Relaxed structures: Fm-3m NaCl(110) on P-421m AgYTe2(100)

3 cells of NaCl(110) on 2 of AgYTe2(100), with [1-1-2] along [010]; the film is strained by +4.8% and −3.6% in the plane and +0.3% along its normal. The learned potential PET-MAD placed the film on the substrate, for up to three pairs of terminations. DFT then relaxed up to 6 Å on each side of the interface, with the rest of the substrate held and the rest of the film rigid, and the same atoms of each slab alone.

The interface (14 Ag, 30 Cl, 30 Na, 28 Te and 14 Y atoms), relaxed in r2SCAN+rVV10:
116
Lattice="0 7.1244 0 -9.2674 0 0 0 0 57.6" pbc="T T F"
Te -5.745 2.335 6.509
Te -1.112 2.335 6.509
Y -8.074 3.375 8.102
Y -3.44 3.375 8.102
Ag -5.466 0.658 8.629
Ag -0.832 0.658 8.629
Te -5.755 5.102 9.444
Te -1.122 5.102 9.444
Te -7.971 1.523 10.402
Te -3.337 1.523 10.402
Ag -4.678 3.663 11.761
Ag -0.044 3.663 11.761
Y -5.608 7.074 11.759
Y -0.974 7.074 11.759
Te -7.944 5.682 13.187
Te -3.31 5.682 13.187
Te -5.958 2.12 13.866
Te -1.324 2.12 13.866
Ag -4.634 0 15.308
Ag 0 0 15.308
Y -8.33 3.562 15.308
Y -3.696 3.562 15.308
Te -5.958 5.004 16.75
Te -1.324 5.004 16.75
Te -7.944 1.442 17.428
Te -3.31 1.442 17.428
Y -5.571 0 18.87
Y -0.937 0 18.87
Ag -4.634 3.562 18.87
Ag 0 3.562 18.87
Te -7.944 5.682 20.312
Te -3.31 5.682 20.312
Te -5.958 2.12 20.99
Te -1.324 2.12 20.99
Ag -4.634 0 22.432
Ag 0 0 22.432
Y -8.33 3.562 22.432
Y -3.696 3.562 22.432
Te -5.958 5.004 23.874
Te -1.324 5.004 23.874
Te -7.944 1.442 24.552
Te -3.31 1.442 24.552
Y -5.552 0.017 26.013
Y -0.969 0.036 25.963
Ag -4.669 3.494 26.009
Ag -0.022 3.5 25.966
Te -7.936 5.61 27.308
Te -3.307 5.58 27.396
Te -5.906 2.055 28.241
Te -1.164 2.119 28.222
Ag -0.551 6.711 29.113
Ag -5.04 6.727 29.335
Y -8.188 3.778 29.598
Y -3.517 3.549 29.734
Te -5.816 4.82 31.182
Te -1.168 5.091 31.163
Cl -3.397 1.523 31.377
Na -1.551 0.524 33.154
Na -5.121 2.427 33.298
Cl -0.042 2.655 33.511
Na -7.986 5.088 33.452
Cl -6.522 0.262 33.608
Cl -3.294 1.484 35.257
Cl -0.356 6.198 35.328
Na -7.952 1.467 35.444
Na -1.651 3.743 35.363
Cl -6.312 3.89 35.355
Na -4.932 6.31 35.411
Na -1.784 0.292 37.319
Na -4.838 2.66 37.316
Na -7.948 5.045 37.312
Cl -3.3 5.029 37.254
Cl -6.402 0.296 37.403
Cl -0.215 2.656 37.387
Na -7.943 1.475 39.313
Cl -3.309 1.475 39.313
Cl -6.399 3.849 39.313
Na -1.765 3.849 39.313
Na -4.854 6.224 39.313
Cl -0.22 6.224 39.313
Cl -6.399 0.287 41.281
Na -1.765 0.287 41.281
Na -4.854 2.662 41.281
Cl -0.22 2.662 41.281
Na -7.943 5.037 41.281
Cl -3.309 5.037 41.281
Na -7.943 1.475 43.248
Cl -3.309 1.475 43.248
Cl -6.399 3.849 43.248
Na -1.765 3.849 43.248
Na -4.854 6.224 43.248
Cl -0.22 6.224 43.248
Cl -6.399 0.287 45.216
Na -1.765 0.287 45.216
Na -4.854 2.662 45.216
Cl -0.22 2.662 45.216
Na -7.943 5.037 45.216
Cl -3.309 5.037 45.216
Na -7.948 1.474 47.154
Cl -3.309 1.475 47.202
Cl -6.399 3.85 47.202
Na -1.769 3.849 47.154
Na -4.858 6.224 47.154
Cl -0.22 6.225 47.202
Cl -6.401 0.288 49.133
Cl -0.222 2.663 49.133
Cl -3.312 5.038 49.133
Na -1.762 0.29 49.22
Na -4.852 2.665 49.22
Na -7.941 5.04 49.22
Na -7.945 1.477 50.949
Na -1.767 3.852 50.949
Na -4.856 6.227 50.949
Cl -3.311 1.473 51.138
Cl -6.401 3.848 51.138
Cl -0.222 6.223 51.138

The strained slab of Fm-3m NaCl(110) alone (30 Cl and 30 Na atoms), relaxed in r2SCAN+rVV10:
60
Lattice="0 7.1244 0 -9.2674 0 0 0 0 32" pbc="T T F"
Cl -6.391 0.275 7.127
Cl -0.214 2.651 7.126
Cl -3.305 5.024 7.129
Na -1.77 0.269 7.314
Na -4.853 2.653 7.315
Na -7.94 5.029 7.313
Na -7.935 1.466 9.037
Na -1.756 3.841 9.038
Na -4.848 6.213 9.043
Cl -3.306 1.467 9.133
Cl -6.394 3.842 9.135
Cl -0.214 6.217 9.132
Cl -6.392 0.278 11.069
Na -1.757 0.285 11.112
Na -4.848 2.657 11.113
Cl -0.214 2.657 11.066
Na -7.94 5.029 11.112
Cl -3.3 5.034 11.069
Na -7.934 1.471 13.05
Cl -3.301 1.471 13.05
Cl -6.39 3.845 13.05
Na -1.756 3.845 13.05
Na -4.845 6.22 13.05
Cl -0.211 6.22 13.05
Cl -6.39 0.283 15.017
Na -1.756 0.283 15.017
Na -4.845 2.658 15.017
Cl -0.211 2.658 15.017
Na -7.934 5.033 15.017
Cl -3.301 5.033 15.017
Na -7.934 1.471 16.985
Cl -3.301 1.471 16.985
Cl -6.39 3.845 16.985
Na -1.756 3.845 16.985
Na -4.845 6.22 16.985
Cl -0.211 6.22 16.985
Cl -6.39 0.283 18.953
Na -1.756 0.283 18.953
Na -4.845 2.658 18.953
Cl -0.211 2.658 18.953
Na -7.934 5.033 18.953
Cl -3.301 5.033 18.953
Na -7.939 1.47 20.89
Cl -3.301 1.471 20.938
Cl -6.39 3.846 20.938
Na -1.76 3.845 20.89
Na -4.85 6.22 20.89
Cl -0.211 6.221 20.938
Cl -6.392 0.284 22.87
Cl -0.214 2.659 22.87
Cl -3.303 5.034 22.87
Na -1.753 0.286 22.957
Na -4.843 2.661 22.957
Na -7.932 5.036 22.957
Na -7.936 1.473 24.685
Na -1.758 3.848 24.685
Na -4.847 6.223 24.685
Cl -3.302 1.469 24.874
Cl -6.392 3.844 24.874
Cl -0.213 6.219 24.874
